Relaxed surfaces of Na4C21B3 (Amm2)

Miller indices refer to the conventional cell with roughly a = 18.2 Å, b = 7.6 Å, c = 4.4 Å. A slab's termination, or an adsorbate's site, needn't be the most stable one. Unless it was free, the lattice is the bulk crystal's, which may come from another functional.

A (100) slab (3 B, 21 C and 4 Na atoms), relaxed in r2SCAN with the first 14 atoms held:
28
Lattice="4.3842 0 0 2.1869 3.7999 0 0 0 30.5916" pbc="T T F"
Na 2.19 3.795 11.902
C 0.767 1.204 14.154
C 3.715 1.157 14.154
C 1.443 2.472 14.154
B 2.958 2.466 14.154
C 5.145 3.736 14.154
C 3.708 3.782 14.154
Na 2.19 3.795 16.405
C 2.867 0.011 18.678
C 1.43 0.057 18.678
B 3.617 1.327 18.677
C 5.132 1.321 18.678
C 2.86 2.635 18.679
C 5.808 2.589 18.678
Na 2.19 3.795 7.376
C 2.866 0.012 9.631
C 1.429 0.059 9.633
B 3.616 1.328 9.627
C 5.131 1.322 9.631
C 2.859 2.638 9.63
C 5.807 2.591 9.633
Na 2.188 3.798 20.894
C 0.736 1.254 23.206
C 3.659 1.254 23.206
C 1.465 2.521 23.205
C 2.927 2.521 23.205
C 3.656 3.788 23.205
C 5.117 3.787 23.206

A (511) slab (12 B, 84 C and 16 Na atoms), relaxed in r2SCAN with the first 42 atoms held:
112
Lattice="4.3842 0 0 -2.1659 26.2105 0 0 0 25.0309" pbc="T T F"
C -1.399 25.904 10.638
C 1.549 25.871 10.67
C -1.422 19.029 10.93
B 1.447 19.025 10.934
Na 0.018 15.682 11.004
C 1.46 12.323 11.061
B 2.975 12.329 11.058
C 1.477 5.514 11.32
C 2.935 5.513 11.321
C -0.642 25.019 11.48
C 0.795 24.985 11.511
Na 2.216 21.539 11.651
C -0.746 18.11 11.804
C 0.69 18.076 11.836
C 0.778 11.408 11.932
C -0.659 11.373 11.964
C 0.743 4.594 12.194
C 3.665 4.595 12.193
Na 2.2 1.184 12.284
B -1.399 24.069 12.38
C 1.471 24.066 12.386
C 2.884 17.224 12.645
C 1.447 17.19 12.677
C 1.534 10.521 12.773
C 2.971 10.488 12.806
Na 0.013 7.085 12.977
C 1.472 3.678 13.064
C 2.933 3.677 13.065
C -0.648 23.116 13.288
C 0.788 23.15 13.255
C 0.765 16.275 13.548
Na 2.205 12.928 13.622
B -0.75 16.27 13.552
C -0.737 9.568 13.679
B 0.778 9.574 13.676
C 0.738 2.758 13.938
C 3.664 2.759 13.938
C -1.403 22.23 14.129
C 1.545 22.264 14.098
Na 0.018 18.785 14.269
C 1.441 15.355 14.421
C 2.877 15.321 14.453
C 1.556 16.252 7.539
C -1.507 23.121 7.6
C 2.706 15.837 7.819
C 1.734 22.659 7.828
Na 0.014 11.368 7.985
C 1.535 9.275 8.181
C 2.878 9.274 8.179
Na 2.093 18.544 8.261
Na 0.017 4.696 8.396
B 0.789 15.13 8.397
B -0.746 21.942 8.395
C 0.766 21.884 8.422
C 2.854 2.69 8.546
C 1.577 2.777 8.512
C -0.721 15.079 8.451
Na 0.137 24.663 8.595
C 0.745 8.259 8.817
C 3.667 8.259 8.817
C 0.749 1.754 9.137
C 3.748 1.777 9.113
C -1.495 20.884 9.227
C 1.441 20.894 9.233
C 1.536 14.119 9.293
C 2.98 14.12 9.293
C 1.475 7.302 9.607
C 2.937 7.302 9.607
C 1.449 0.705 9.847
B 2.96 0.691 9.852
C 0.689 19.98 10.033
C -0.646 13.24 10.121
C 0.785 13.225 10.145
C -0.743 19.956 10.051
C 0.742 6.395 10.463
C 3.67 6.394 10.462
Na 2.217 9.818 10.485
C 1.536 8.611 14.572
C 2.969 8.634 14.551
Na 2.222 24.656 14.744
C 1.474 1.87 14.793
C 2.929 1.872 14.795
C -0.727 21.335 15.028
B 0.788 21.333 15.036
C -0.755 14.434 15.268
C 0.691 14.436 15.267
C 0.786 7.688 15.362
C 3.721 7.692 15.367
C 0.739 0.954 15.641
C 3.662 0.954 15.64
C -1.416 20.409 15.895
C 1.536 20.366 15.941
C 2.944 13.488 16.136
B 2.972 6.613 16.175
C 1.457 6.68 16.159
B 1.436 13.44 16.184
Na 0.117 10.071 16.33
C -0.696 26.203 16.422
C 0.765 26.203 16.421
Na 1.937 3.795 16.542
C 0.478 5.901 16.722
C 0.81 19.376 16.713
C -0.634 19.469 16.68
C -0.486 12.74 16.778
C 3.736 5.391 16.955
C 0.668 12.341 17.072
Na 0.234 16.2 17.138
C -1.488 25.194 17.062
C 1.558 25.196 17.063
Na 0.031 23.039 17.212
B 2.757 18.618 17.331
C 1.405 18.281 17.465

A (010) slab (9 B, 63 C and 12 Na atoms), relaxed in r2SCAN with the first 28 atoms held:
84
Lattice="4.3895 0 0 0 18.0557 0 0 0 25.0273" pbc="T T F"
C 0.726 0 11.248
C 3.65 0 11.248
C 0.666 4.504 11.247
C 3.621 4.503 11.205
C 0.777 9.028 11.205
C 3.731 9.028 11.247
C 0.666 13.552 11.247
C 3.621 13.552 11.205
C 1.457 0 12.514
C 2.92 0 12.514
Na 4.385 2.284 12.514
C 1.345 4.503 12.514
B 2.857 4.505 12.514
Na 0.006 6.776 12.514
B 1.541 9.028 12.514
C 3.052 9.028 12.514
Na 0.006 11.28 12.514
C 1.345 13.553 12.514
B 2.857 13.551 12.514
Na 4.385 15.772 12.514
C 0.726 0 13.78
C 3.65 0 13.78
C 0.666 4.504 13.78
C 3.621 4.503 13.822
C 0.777 9.028 13.822
C 3.731 9.028 13.78
C 0.666 13.552 13.78
C 3.621 13.552 13.822
Na 0.019 1.92 6.811
Na 0.019 16.136 6.811
C 1.428 4.001 7.29
C 2.947 9.028 7.312
C 1.428 14.055 7.29
C 1.523 0 7.59
C 2.862 0 7.588
C 1.757 9.028 7.695
C 2.594 4.069 7.756
C 2.594 13.987 7.756
Na 2.229 6.594 8.366
Na 2.229 11.462 8.366
B 0.662 4.223 8.686
C 3.541 4.232 8.736
C 0.845 9.028 8.723
B 3.739 9.028 8.671
B 0.662 13.832 8.686
C 3.541 13.824 8.736
C 0.728 0 8.794
C 3.655 0 8.794
C 1.462 0 10.017
C 2.917 0 10.017
C 1.421 4.418 10.008
C 2.855 4.397 10.005
C 1.541 9.028 9.996
C 2.973 9.028 10.004
C 1.421 13.638 10.008
C 2.855 13.659 10.005
C 1.462 0 15.01
C 2.917 0 15.01
C 1.421 4.418 15.019
C 2.855 4.397 15.022
C 1.541 9.028 15.031
C 2.973 9.028 15.024
C 1.421 13.638 15.019
C 2.855 13.659 15.022
C 0.728 0 16.233
C 3.655 0 16.233
B 0.662 4.223 16.341
C 3.541 4.232 16.292
C 0.845 9.028 16.305
B 0.662 13.832 16.341
C 3.541 13.824 16.292
B 3.739 9.028 16.356
Na 2.229 6.594 16.662
Na 2.229 11.462 16.662
C 2.594 4.069 17.271
C 1.757 9.028 17.332
C 2.594 13.987 17.271
C 1.523 0 17.437
C 2.862 0 17.439
C 1.428 4.001 17.738
C 2.947 9.028 17.716
C 1.428 14.055 17.738
Na 0.019 1.92 18.216
Na 0.019 16.136 18.216

A (711) slab (15 B, 105 C and 20 Na atoms), relaxed in r2SCAN with the first 51 atoms held:
140
Lattice="4.3842 0 0 -2.1553 32.1486 0 0 0 25.4193" pbc="T T F"
C -1.479 30.208 10.868
C 1.468 30.169 10.894
C 1.534 5.939 10.987
C 2.971 5.901 11.013
Na 2.226 25.809 11.132
C -0.705 13.63 11.209
C 0.757 13.629 11.21
C -1.399 21.441 11.351
C 1.549 21.402 11.376
B -0.729 29.119 11.607
C 0.786 29.124 11.603
B 0.778 4.856 11.721
C 3.647 4.851 11.725
Na 2.221 17.006 11.678
C 1.487 12.581 11.921
C 2.946 12.58 11.922
C -0.642 20.429 12.036
C 0.795 20.391 12.063
Na 2.21 8.152 12.167
C -1.486 28.036 12.342
C 1.462 28.074 12.316
C 2.965 3.806 12.434
C 1.528 3.768 12.461
C -0.708 11.532 12.633
C 0.753 11.531 12.634
Na 0.039 31.483 12.724
C 1.471 19.342 12.775
B 2.986 19.348 12.773
C -0.729 27.025 13.028
C 0.707 27.064 13.002
C 0.774 2.757 13.147
C 3.721 2.795 13.121
C 1.482 10.486 13.343
C 2.944 10.485 13.344
Na 0.029 22.665 13.266
C -0.648 18.258 13.511
C 0.788 18.297 13.485
C -1.412 25.98 13.737
B 1.458 25.975 13.741
Na 0.023 13.862 13.812
C 1.45 1.707 13.86
B 2.965 1.712 13.855
C 0.748 9.436 14.056
C 3.674 9.437 14.055
C 2.982 17.247 14.197
C 1.545 17.286 14.17
Na 0.013 5.008 14.301
C -0.736 24.93 14.45
C 0.701 24.892 14.476
C 3.715 0.624 14.595
C 0.767 0.662 14.569
B 0.581 11.036 7.678
C 3.617 11.421 7.681
C -0.624 26.947 7.821
Na 2.398 13.504 7.921
Na 2.236 21.405 8.039
C 0.527 26.492 8.03
C 2.999 10.206 8.241
C 1.548 18.924 8.163
C 2.891 18.926 8.168
C 1.562 10.114 8.253
C 3.736 2.289 8.396
C 0.634 2.394 8.391
C -0.704 17.778 8.524
C 0.757 17.778 8.524
C 1.484 25.633 8.516
B -1.39 25.691 8.465
Na 2.116 4.524 8.764
C 3.727 9.11 8.832
C 1.455 1.293 8.898
C 2.85 1.323 8.885
C 0.776 9.06 8.873
Na -0.102 29.098 8.858
C 1.486 16.671 9.076
C 2.952 16.671 9.074
C -0.642 24.536 9.16
C 0.8 24.534 9.159
C 0.754 0.188 9.509
B 3.632 0.15 9.501
B 2.971 7.991 9.541
C 1.459 7.997 9.571
C -0.699 15.613 9.734
C 0.752 15.612 9.734
Na 0.035 19.974 9.728
C -1.394 23.501 9.83
C 1.559 23.511 9.805
Na -0.006 11.153 10.171
C -0.727 31.245 10.186
C 0.709 31.194 10.201
C 0.779 6.948 10.278
C 3.722 6.907 10.304
C 1.495 14.61 10.456
C 2.942 14.613 10.459
C -0.718 22.459 10.582
B 0.798 22.458 10.585
Na 0.015 2.32 10.813
Na 2.223 28.492 14.657
C 1.487 8.448 14.792
C 2.937 8.449 14.792
C -0.727 16.196 14.927
B 0.788 16.217 14.932
C -1.486 23.931 15.168
C 1.457 23.888 15.194
Na 2.233 19.652 15.256
C 0.807 31.741 15.281
C -0.629 31.79 15.264
C 0.744 7.45 15.514
C 3.678 7.45 15.511
C 2.974 15.141 15.647
C 1.542 15.127 15.669
B -0.735 22.847 15.932
C 0.779 22.843 15.904
C 1.48 30.647 15.957
B -1.398 30.685 15.962
C 1.48 6.408 16.184
C 2.943 6.408 16.183
C -0.658 14.086 16.292
C 0.788 14.093 16.294
Na 2.221 1.823 16.624
C 2.894 21.725 16.632
C 1.463 21.774 16.594
C -0.614 29.512 16.582
C 0.78 29.543 16.57
Na 0.172 26.233 16.701
C 0.743 5.318 16.762
C 3.68 5.319 16.762
Na 1.905 10.055 16.904
B 2.977 12.887 16.899
C 1.459 12.958 16.896
C 1.599 28.442 17.08
C -1.508 28.563 17.073
C 1.557 4.217 17.154
C 2.865 4.218 17.155
C -0.761 20.622 17.214
C 0.677 20.714 17.202
C 0.476 12.096 17.316
Na -0.394 17.196 17.381
C -0.642 11.537 17.46
C 3.007 19.41 17.76
B 1.653 19.778 17.764

A (711) slab (15 B, 105 C and 20 Na atoms), relaxed in r2SCAN with the first 54 atoms held:
140
Lattice="4.3842 0 0 -2.1553 32.1486 0 0 0 25.2638" pbc="T T F"
C 1.479 8.388 10.574
C 2.94 8.387 10.575
C -0.727 16.198 10.716
B 0.788 16.204 10.714
Na 2.226 28.339 10.664
C -1.49 23.92 10.943
C 1.458 23.881 10.969
C -0.631 31.8 11.062
C 0.805 31.761 11.088
Na 2.216 19.521 11.207
C 0.746 7.341 11.285
C 3.669 7.342 11.284
C 2.975 15.153 11.426
C 1.539 15.114 11.451
B -0.74 22.831 11.682
C 0.775 22.836 11.678
Na 2.21 10.718 11.753
B -1.388 30.716 11.796
C 1.481 30.712 11.8
C 1.477 6.293 11.996
C 2.935 6.292 11.997
C -0.652 14.142 12.111
C 0.784 14.104 12.138
Na 2.2 1.864 12.242
C 2.888 21.748 12.417
C 1.451 21.786 12.391
C -0.638 29.628 12.536
C 0.799 29.667 12.509
C 0.743 5.243 12.709
C 3.665 5.244 12.708
C 1.46 13.054 12.85
B 2.975 13.06 12.848
Na 0.029 25.195 12.799
C -0.74 20.737 13.103
C 0.697 20.776 13.077
C -1.392 28.617 13.222
C 1.556 28.656 13.196
Na 0.018 16.377 13.341
C 1.472 4.198 13.418
C 2.933 4.197 13.419
C -0.659 11.97 13.586
C 0.778 12.009 13.56
B 1.447 19.687 13.816
C 2.962 19.692 13.812
Na 0.013 7.574 13.887
C -0.716 27.568 13.935
B 0.799 27.572 13.93
C 0.738 3.148 14.131
C 3.664 3.149 14.13
C 1.534 10.998 14.245
C 2.971 10.96 14.272
Na 2.231 30.869 14.376
C -0.746 18.642 14.525
C 0.69 18.604 14.551
B -0.512 29.05 7.734
C 0.843 29.409 7.664
B 0.572 4.758 7.757
C 3.607 5.141 7.765
C -0.632 20.661 7.903
Na 2.43 7.247 8.054
Na 2.219 15.161 8.104
C 0.518 20.21 8.116
C 1.539 12.677 8.236
C 2.882 12.68 8.243
C -1.504 28.105 8.229
C 1.437 28.202 8.216
Na 1.974 31.486 8.188
C 1.553 3.83 8.325
C 2.988 3.922 8.313
C -0.713 11.536 8.614
C 0.748 11.536 8.613
C 1.475 19.356 8.611
B 2.986 19.413 8.561
C -0.718 27.047 8.847
C 0.71 27.101 8.814
C 0.768 2.775 8.945
C 3.717 2.824 8.902
Na -0.162 22.868 8.868
C 1.478 10.437 9.18
C 2.942 10.437 9.178
C -0.651 18.267 9.273
C 0.792 18.266 9.271
C -1.408 25.986 9.53
B 1.461 25.977 9.503
C 1.45 1.714 9.648
B 2.961 1.714 9.627
Na 0.028 13.731 9.796
C 0.742 9.387 9.852
C 3.677 9.386 9.851
C 1.551 17.253 9.931
C 2.983 17.239 9.956
C -0.736 24.943 10.249
Na -0.014 4.861 10.251
C 0.706 24.895 10.264
C 3.712 0.635 10.4
C 0.772 0.668 10.37
Na 2.208 22.234 14.723
C -1.397 26.525 14.661
C 1.549 26.479 14.688
C 1.476 2.161 14.867
C 2.927 2.162 14.868
B 0.778 9.928 15.013
C 3.647 9.919 15.02
Na 2.196 13.376 15.248
C 2.88 17.641 15.243
C 1.447 17.593 15.265
C -0.638 25.505 15.357
C 0.797 25.452 15.374
C 0.734 1.165 15.591
C 3.668 1.165 15.589
C 1.534 8.834 15.738
C 2.964 8.851 15.724
C 0.767 16.508 15.937
B -0.743 16.542 15.961
C 1.472 24.359 16.049
B -1.407 24.399 16.054
C 1.47 0.124 16.264
C 2.932 0.124 16.263
C 3.716 7.788 16.347
C 0.778 7.796 16.353
C 1.466 15.389 16.527
C 2.859 15.371 16.569
C -0.623 23.222 16.665
C 0.771 23.252 16.653
Na 0.056 27.698 16.687
Na 0.112 20.023 16.755
C -1.423 31.186 16.846
C 1.514 31.186 16.846
B 2.967 6.585 16.945
C 1.449 6.657 16.945
Na 1.885 3.75 16.994
C -0.661 14.311 16.958
C 0.637 14.251 16.953
Na 0.04 11.758 17.067
C 2.871 22.261 17.149
C 1.591 22.148 17.156
C -0.608 30.088 17.247
C 0.699 30.089 17.247
C 0.465 5.794 17.361
C 3.732 5.232 17.506

A (611) slab (15 B, 105 C and 20 Na atoms), relaxed in r2SCAN with the first 51 atoms held:
140
Lattice="4.3842 0 0 0.0315 29.083 0 0 0 26.5729" pbc="T T F"
Na 0.013 4.543 11.083
C 1.479 7.948 11.299
C 2.94 7.947 11.3
C 0.775 22.437 11.341
B 3.644 22.433 11.345
C 0.767 0.228 11.668
C 3.715 0.192 11.698
C 1.539 14.72 11.681
C 2.975 14.757 11.652
C 0.746 6.955 12.086
C 3.669 6.957 12.085
C 1.451 21.443 12.128
C 2.888 21.407 12.157
Na 2.21 10.358 12.305
Na 0.029 24.872 12.285
C 0.784 13.762 12.44
C 3.732 13.798 12.411
C 1.556 28.353 12.428
C 2.992 28.317 12.456
C 1.477 5.963 12.872
C 2.935 5.962 12.872
C 3.644 20.449 12.916
C 0.697 20.485 12.887
C 1.46 12.768 13.227
B 2.975 12.774 13.224
B 0.799 27.326 13.238
C 3.668 27.323 13.244
Na 2.2 1.564 13.442
Na 0.018 16.119 13.473
C 0.743 4.968 13.659
C 3.665 4.969 13.659
B 1.447 19.454 13.704
C 2.962 19.459 13.7
C 3.725 11.741 14.04
C 0.778 11.778 14.012
C 2.986 26.332 14.027
C 1.549 26.296 14.057
C 1.472 3.978 14.444
C 2.933 3.976 14.445
C 0.69 18.428 14.516
C 3.638 18.464 14.487
Na 2.216 21.893 14.644
Na 0.013 7.379 14.664
C 1.534 10.819 14.77
C 2.971 10.784 14.799
C 0.795 25.338 14.815
C 3.742 25.374 14.787
C 0.738 2.983 15.232
C 3.664 2.984 15.231
C 2.884 17.507 15.246
C 1.447 17.47 15.275
C 3.75 19.977 7.712
C 1.56 27.506 7.726
C 2.848 27.597 7.714
C 1.55 5.502 7.77
Na 4.347 0.554 7.886
C 2.698 5.051 8.014
C 0.516 19.539 7.955
Na 2.227 14.511 8.329
C 3.67 26.538 8.304
C 0.682 26.567 8.29
Na 2.05 7.764 8.388
B 2.984 18.774 8.45
B 0.784 4.281 8.497
C 1.474 18.72 8.504
C 3.657 4.231 8.552
C 1.539 12.05 8.629
C 2.878 12.054 8.638
Na 4.269 22.189 8.621
B 1.463 25.445 8.993
C 2.969 25.485 8.998
C 0.74 10.943 9.095
C 3.677 10.943 9.095
C 0.789 17.673 9.23
C 3.732 17.675 9.231
C 1.53 3.182 9.281
C 2.972 3.18 9.286
C 1.48 9.903 9.77
C 2.938 9.898 9.764
C 0.696 24.397 9.777
C 3.644 24.45 9.758
C 0.778 2.199 10.038
C 3.728 2.215 10.014
C 1.549 16.704 9.954
C 2.98 16.696 9.981
Na 0.026 13.194 10.135
Na 2.226 27.69 10.141
C 0.739 8.904 10.525
C 3.678 8.9 10.519
C 1.454 23.426 10.542
C 2.893 23.473 10.515
B 2.966 1.202 10.848
B 0.788 15.715 10.814
C 3.656 15.716 10.811
C 1.451 1.212 10.851
Na 2.21 19.068 11.107
B 0.777 9.81 15.609
C 3.647 9.789 15.605
C 1.469 24.35 15.622
B 2.983 24.365 15.621
Na 2.218 13.227 15.674
Na 0.047 27.512 15.876
C 1.476 2.048 16.035
C 2.927 2.049 16.035
B 3.631 16.444 16.049
C 0.765 16.458 16.044
C 1.532 8.778 16.424
C 2.963 8.79 16.4
C 3.74 23.335 16.434
C 0.786 23.353 16.414
C 0.734 1.104 16.825
C 3.668 1.104 16.823
C 1.447 15.446 16.822
C 2.879 15.397 16.86
C 0.778 7.793 17.124
C 3.716 7.786 17.123
C 1.538 22.362 17.155
C 2.986 22.358 17.151
C 0.663 14.443 17.519
C 3.609 14.351 17.54
Na 4.284 18.516 17.493
C 1.47 0.118 17.575
C 2.933 0.118 17.573
B 2.966 6.635 17.817
C 1.449 6.706 17.809
B 0.788 21.238 17.892
C 3.661 21.302 17.873
Na 1.895 3.812 18.016
Na 3.958 10.945 17.982
C 2.992 13.193 18.19
B 1.638 13.559 18.163
C 0.764 28.161 18.237
C 3.701 28.161 18.236
C 0.466 5.878 18.292
C 2.694 20.477 18.399
Na 2.213 24.659 18.38
C 3.731 5.331 18.476
C 1.551 19.999 18.586
C 1.578 27.083 18.697
C 2.887 27.084 18.696

A (311) slab (12 B, 84 C and 16 Na atoms), relaxed in r2SCAN with the first 42 atoms held:
112
Lattice="4.3842 0 0 -2.1764 21.3533 0 0 0 27.4925" pbc="T T F"
C 0.743 3.383 11.515
C 3.665 3.384 11.514
Na 0.013 5.991 11.664
C -0.737 8.57 11.735
B 0.778 8.575 11.731
C -0.75 13.685 12.108
C 0.686 13.71 12.069
C -0.652 18.953 12.241
C 0.784 18.927 12.28
Na 2.2 0.099 12.438
C 1.472 2.709 12.583
C 2.933 2.708 12.585
C 1.528 7.871 12.843
C 2.965 7.896 12.803
B 1.437 13.007 13.182
C 2.952 13.011 13.177
Na 2.205 15.621 13.26
B -1.409 18.252 13.347
C 1.46 18.25 13.353
C 0.738 2.031 13.656
C 3.664 2.032 13.655
C -0.663 7.243 13.836
C 0.774 7.219 13.876
Na 0.008 9.784 14.069
C -0.757 12.334 14.249
C 0.68 12.309 14.288
C 0.778 17.576 14.421
C -0.659 17.551 14.46
C 1.468 1.355 14.727
C 2.93 1.355 14.728
Na 2.2 3.962 14.877
C 1.45 6.541 14.948
B 2.965 6.546 14.944
C 1.437 11.657 15.322
C 2.873 11.682 15.282
C -1.413 16.899 15.493
C 1.534 16.924 15.454
Na 2.21 19.424 15.651
C 0.736 0.679 15.798
C 3.659 0.68 15.796
C 0.767 5.868 16.016
C 3.715 5.842 16.056
C -0.631 11.452 7.306
Na -0.084 13.836 7.478
C 0.52 11.135 7.689
Na 0.04 2.726 7.842
C 0.625 16.284 7.835
C -0.635 16.256 7.911
Na 2.226 7.895 8.226
C 1.581 0.833 8.466
C 2.856 0.751 8.521
C 1.545 5.481 8.538
C 2.862 5.479 8.537
C 1.476 10.581 8.507
B 2.986 10.634 8.455
C -1.529 15.706 8.823
C 1.457 15.687 8.843
C -1.423 21.322 9.295
C 1.577 21.335 9.265
C 0.735 4.746 9.46
C 3.673 4.744 9.459
C -0.657 9.887 9.583
C 0.787 9.886 9.586
Na 0.01 17.853 9.838
C 0.76 15.031 9.926
B -0.748 15.021 9.955
B 0.788 20.426 10.216
C -0.724 20.451 10.217
C 1.477 4.042 10.481
C 2.931 4.042 10.48
C 1.543 9.245 10.608
C 2.975 9.229 10.637
Na 2.206 11.792 10.885
C 1.438 14.358 11.022
C 2.872 14.333 11.064
C -1.407 19.655 11.222
C 1.543 19.616 11.254
B -0.757 10.977 16.4
C 0.759 10.988 16.395
Na 0.021 13.571 16.505
C -0.744 16.219 16.567
B 0.768 16.234 16.582
C 1.473 0.032 16.833
C 2.922 0.034 16.833
C 1.513 5.133 17.031
C 2.964 5.126 17.032
C 1.451 10.386 17.513
C 2.875 10.353 17.555
C -1.44 15.532 17.627
C 1.513 15.494 17.685
Na 2.382 7.689 17.772
C -1.436 20.686 17.862
C 1.482 20.686 17.861
B 0.765 4.245 18.046
C 3.633 4.304 18.018
C 0.67 9.865 18.619
C -0.666 14.836 18.645
C 2.651 3.656 18.728
C -0.778 9.863 18.699
C 0.786 14.763 18.71
C -0.701 19.913 18.827
C 0.749 19.915 18.829
C 1.528 3.207 19.071
Na 4.106 1.569 19.275
B 2.725 14.218 19.527
B 1.62 9.467 19.667
C -1.509 19.089 19.661
C 1.56 19.094 19.664
C 1.368 13.966 19.784
C 2.992 9.405 19.917
Na 0.08 17.017 19.898
Na 0.154 11.794 20.339

A (120) slab (9 B, 63 C and 12 Na atoms), relaxed in r2SCAN with the first 32 atoms held:
84
Lattice="4.3895 0 0 2.1947 18.4503 0 0 0 26.6705" pbc="T T F"
C 5.056 13.002 11.165
C 2.92 17.67 11.478
C 5.846 17.67 11.478
C 1.426 3.895 11.832
C 2.861 3.887 11.791
Na 4.385 15.434 11.948
C 3.731 8.574 12.096
C 5.166 8.566 12.055
B 2.857 13.261 12.405
C 5.735 13.263 12.404
C 3.65 17.93 12.717
C 5.116 17.93 12.717
Na 4.395 11.038 12.872
C 0.666 4.147 13.026
C 3.621 4.138 12.986
B 1.541 8.835 13.335
C 3.052 8.835 13.335
C 5.056 13.523 13.644
C 3.621 13.532 13.685
Na 4.395 6.631 13.798
C 2.921 18.19 13.953
C 5.845 18.19 13.953
C 1.345 4.407 14.266
B 2.857 4.409 14.266
C 3.731 9.095 14.575
C 5.166 9.104 14.616
Na 4.385 2.235 14.722
C 5.815 13.774 14.838
C 2.861 13.782 14.879
C 1.457 0 15.192
C 2.92 0 15.192
C 0.666 4.668 15.506
C 5.822 13.101 7.223
C 2.61 13.055 7.647
Na 4.438 15.562 7.775
C 2.949 8.004 8.196
Na 2.07 0.753 8.38
C 1.762 8.048 8.589
Na 2.27 10.565 8.558
B 5.051 12.956 8.598
C 3.545 12.971 8.651
C 2.86 17.204 9.073
C 5.902 17.235 9.07
C 1.441 3.095 9.183
C 2.61 3.224 9.633
B 3.738 8.187 9.55
C 5.235 8.193 9.602
Na 2.198 5.778 9.794
C 2.856 12.935 9.926
C 5.813 12.906 9.931
C 3.651 17.418 10.275
C 5.112 17.427 10.273
B 0.67 3.501 10.543
C 3.554 3.539 10.573
C 1.541 8.375 10.862
C 2.973 8.37 10.87
C 3.624 13.005 11.131
C 3.624 4.667 15.541
C 1.54 9.305 15.809
C 2.973 9.309 15.8
Na 2.153 16.27 15.86
C 3.558 14.03 16.122
B 5.047 14.03 16.155
C 0.724 0.314 16.396
C 3.648 0.315 16.397
C 1.426 4.833 16.735
C 2.86 4.813 16.741
Na 2.203 11.791 16.873
B 3.741 9.512 17.116
C 5.233 9.503 17.067
C 2.658 14.23 17.145
C 5.847 14.299 17.47
C 1.46 0.673 17.571
C 2.908 0.676 17.571
Na 2.209 7.217 17.917
C 3.554 4.921 18.009
B 0.665 4.916 18.067
C 1.748 9.669 18.089
C 2.942 9.729 18.447
C 0.645 1.075 18.673
C 3.718 1.085 18.675
C 2.624 4.983 19.012
C 1.449 5.029 19.451
Na 2.121 2.597 20.004

A (120) slab (15 B, 105 C and 20 Na atoms), relaxed in r2SCAN with the first 32 atoms held:
140
Lattice="4.3895 0 0 2.1947 18.4503 0 0 0 34.0988" pbc="T T F"
C 2.861 13.782 14.879
C 1.457 0 15.192
C 2.92 0 15.192
C 0.666 4.668 15.506
C 3.621 4.676 15.546
Na 2.19 16.215 15.662
C 2.972 9.346 15.769
C 1.537 9.355 15.81
C 3.54 14.044 16.119
B 5.052 14.042 16.119
C 0.726 0.26 16.431
C 3.65 0.26 16.431
Na 2.201 11.819 16.586
C 1.426 4.919 16.7
C 2.861 4.928 16.74
B 3.736 9.616 17.049
C 5.247 9.616 17.049
C 2.861 14.303 17.358
C 5.815 14.313 17.399
Na 2.201 7.412 17.513
C 1.455 0.52 17.668
C 2.921 0.52 17.668
B 0.662 5.189 17.98
C 3.54 5.188 17.98
C 1.537 9.876 18.289
C 2.972 9.885 18.33
Na 2.19 3.016 18.437
C 3.621 14.555 18.553
C 5.056 14.563 18.593
C 0.725 0.781 18.906
C 3.652 0.781 18.906
C 2.861 5.449 19.22
C 5.828 13.3 7.181
C 2.615 13.247 7.607
Na 4.431 15.708 7.797
C 2.939 8.167 8.143
Na 2.083 0.822 8.395
Na 2.302 10.741 8.437
C 1.755 8.199 8.55
C 3.55 13.133 8.609
B 5.055 13.119 8.552
C 1.455 3.198 9.132
C 2.859 17.331 9.135
C 5.895 17.36 9.132
B 3.728 8.309 9.505
C 2.617 3.311 9.6
C 5.226 8.311 9.563
Na 2.199 5.893 9.73
C 5.815 13.037 9.884
C 2.858 13.062 9.887
C 3.641 17.525 10.335
C 5.115 17.533 10.334
B 0.676 3.566 10.492
C 3.559 3.595 10.552
C 1.533 8.459 10.83
C 2.965 8.452 10.829
C 3.622 13.079 11.094
C 5.057 13.091 11.115
C 2.916 17.746 11.553
C 5.843 17.745 11.553
C 1.432 3.933 11.778
C 2.867 3.921 11.785
Na 4.386 15.448 11.852
C 5.159 8.62 12.03
C 3.726 8.627 12.053
B 2.856 13.267 12.393
C 5.734 13.276 12.378
Na 4.399 11.06 12.791
C 3.654 17.966 12.771
C 5.107 17.965 12.772
C 0.673 4.199 12.984
C 3.627 4.195 12.963
B 1.538 8.853 13.321
C 3.05 8.854 13.309
C 5.055 13.52 13.629
C 3.62 13.524 13.679
Na 4.395 6.645 13.759
C 2.913 18.196 13.979
C 5.85 18.196 13.979
C 1.347 4.435 14.245
B 2.859 4.441 14.253
Na 4.39 2.255 14.573
C 3.729 9.102 14.561
C 5.165 9.108 14.607
C 5.814 13.772 14.832
C 1.426 5.461 19.268
Na 4.391 16.976 19.389
C 3.729 10.136 19.537
C 5.165 10.129 19.492
B 2.858 14.818 19.84
C 5.736 14.822 19.849
C 1.462 1.02 20.116
C 2.911 1.021 20.116
Na 4.395 12.594 20.332
C 3.622 5.716 20.42
C 5.059 5.726 20.471
B 1.537 10.39 20.778
C 3.049 10.39 20.789
C 3.626 15.082 21.127
C 5.06 15.075 21.1
C 0.713 1.271 21.33
C 3.654 1.272 21.33
Na 4.396 8.187 21.281
C 1.35 5.992 21.718
B 2.861 5.996 21.704
C 3.726 10.626 22.044
C 5.159 10.633 22.068
Na 4.385 3.867 22.241
C 2.864 15.314 22.317
C 5.822 15.314 22.316
C 1.457 1.545 22.53
C 2.906 1.546 22.53
C 3.629 6.232 22.996
C 5.063 6.225 22.978
C 1.532 10.823 23.266
C 2.965 10.827 23.265
Na 2.152 17.817 23.349
C 3.564 15.556 23.572
B 5.053 15.56 23.626
C 0.719 1.858 23.742
C 3.64 1.859 23.743
C 1.433 6.369 24.202
C 2.867 6.354 24.2
Na 2.203 13.319 24.331
C 5.224 11.021 24.526
B 3.731 11.029 24.581
C 2.663 15.751 24.593
C 1.449 2.212 24.921
C 2.906 2.215 24.921
C 5.857 15.821 24.942
Na 2.213 8.748 25.406
C 3.562 6.441 25.469
B 5.062 6.434 25.534
C 1.739 11.189 25.548
C 2.932 11.247 25.912
C 0.641 2.612 26.021
C 3.709 2.622 26.024
C 2.631 6.488 26.476
C 1.458 6.528 26.916
Na 2.118 4.059 27.412
